Relaxed crystal structures

Rb2CuFe(CN)6 (I4/mmm), relaxed in r2SCAN:
{"group": "I4/mmm", "cell": {"a": 7.061, "c": 10.985}, "sites": [["Rb", "4d", 0, 0.5, 0.25], ["Cu", "2a", 0, 0, 0], ["Fe", "2b", 0, 0, 0.5], ["C", "4e", 0, 0, 0.3286], ["C", "8h", 0.3128, 0.3128, 0], ["N", "4e", 0, 0, 0.2221], ["N", "8h", 0.1961, 0.1961, 0]]}

Pb2Fe(CN)6 (P-3), relaxed in r2SCAN:
{"group": "P-3", "cell": {"a": 7.112, "c": 5.561}, "sites": [["Fe", "1a", 0, 0, 0], ["Pb", "2d", "1/3", "2/3", 0.5845], ["C", "6g", 0.1836, 0.2398, 0.1907], ["N", "6g", 0.3062, 0.3911, 0.3034]]}

Sr2Fe(CN)2 (I4/mmm), relaxed in r2SCAN:
{"group": "I4/mmm", "cell": {"a": 3.866, "c": 15.9}, "sites": [["Fe", "2a", 0, 0, 0], ["C", "4e", 0, 0, 0.1124], ["N", "4e", 0, 0, 0.1903], ["Sr", "4e", 0, 0, 0.3521]]}

Ca2Fe(CN)2 (C2/m), relaxed in r2SCAN:
{"group": "C2/m", "cell": {"a": 16.188, "b": 3.564, "c": 7.198, "beta": 102.88}, "sites": [["Fe", "4i", 0.0006, 0, 0.2196], ["C", "4i", 0.1128, 0, 0.2985], ["C", "4i", 0.8885, 0, 0.1867], ["N", "4i", 0.1917, 0, 0.3486], ["N", "4i", 0.8095, 0, 0.1576], ["Ca", "4i", 0.6579, 0, 0.0791], ["Ca", "4i", 0.6549, 0, 0.5771]]}

Sr4FeBe(CN)4 (C2/m), relaxed in r2SCAN:
{"group": "C2/m", "cell": {"a": 15.918, "b": 3.95, "c": 7.698, "beta": 104.11}, "sites": [["Fe", "2a", 0, 0, 0], ["Be", "2c", 0, 0, 0.5], ["C", "4i", 0.115, 0, 0.0598], ["N", "4i", 0.1955, 0, 0.1031], ["C", "4i", 0.1034, 0, 0.5483], ["N", "4i", 0.1836, 0, 0.5865], ["Sr", "4i", 0.6493, 0, 0.3214], ["Sr", "4i", 0.6417, 0, 0.8231]]}

Sr2Be(CN)2 (I4/mmm), relaxed in r2SCAN:
{"group": "I4/mmm", "cell": {"a": 3.879, "c": 15.247}, "sites": [["Be", "2a", 0, 0, 0], ["C", "4e", 0, 0, 0.1043], ["N", "4e", 0, 0, 0.1864], ["Sr", "4e", 0, 0, 0.3506]]}

Sr2Fe(CN)2 (Amm2), relaxed in r2SCAN:
{"group": "Amm2", "cell": {"a": 3.403, "b": 4.18, "c": 15.422}, "sites": [["Fe", "2a", 0, 0, 0], ["C", "2a", 0, 0, 0.1162], ["N", "2a", 0, 0, 0.1968], ["Sr", "2b", 0.5, 0, 0.6671], ["C", "2b", 0.5, 0, 0.922], ["N", "2b", 0.5, 0, 0.8376], ["Sr", "2a", 0, 0, 0.3577]]}

Ba3Fe(CN)3 (P63/m), relaxed in r2SCAN:
{"group": "P6_3/m", "cell": {"a": 9.085, "c": 5.754}, "sites": [["Fe", "2c", "1/3", "2/3", 0.25], ["Ba", "6h", 0.3827, 0.3097, 0.25], ["C", "6h", 0.1546, 0.4616, 0.25], ["N", "6h", 0.0264, 0.3181, 0.25]]}

Ca4FeCo(CN)4 (C2/m), relaxed in r2SCAN:
{"group": "C2/m", "cell": {"a": 16.028, "b": 3.599, "c": 7.19, "beta": 102.98}, "sites": [["Fe", "2a", 0, 0, 0], ["Co", "2c", 0, 0, 0.5], ["C", "4i", 0.1137, 0, 0.0575], ["N", "4i", 0.1934, 0, 0.0978], ["C", "4i", 0.1119, 0, 0.5555], ["N", "4i", 0.1913, 0, 0.5945], ["Ca", "4i", 0.6537, 0, 0.3261], ["Ca", "4i", 0.653, 0, 0.8272]]}

CaFe(CN)2 (R-3m), relaxed in r2SCAN:
{"group": "R-3m", "cell": {"a": 3.544, "c": 25.844}, "sites": [["Fe", "3a", 0, 0, 0], ["Ca", "3b", 0, 0, 0.5], ["C", "6c", 0, 0, 0.0707], ["N", "6c", 0, 0, 0.1172]]}
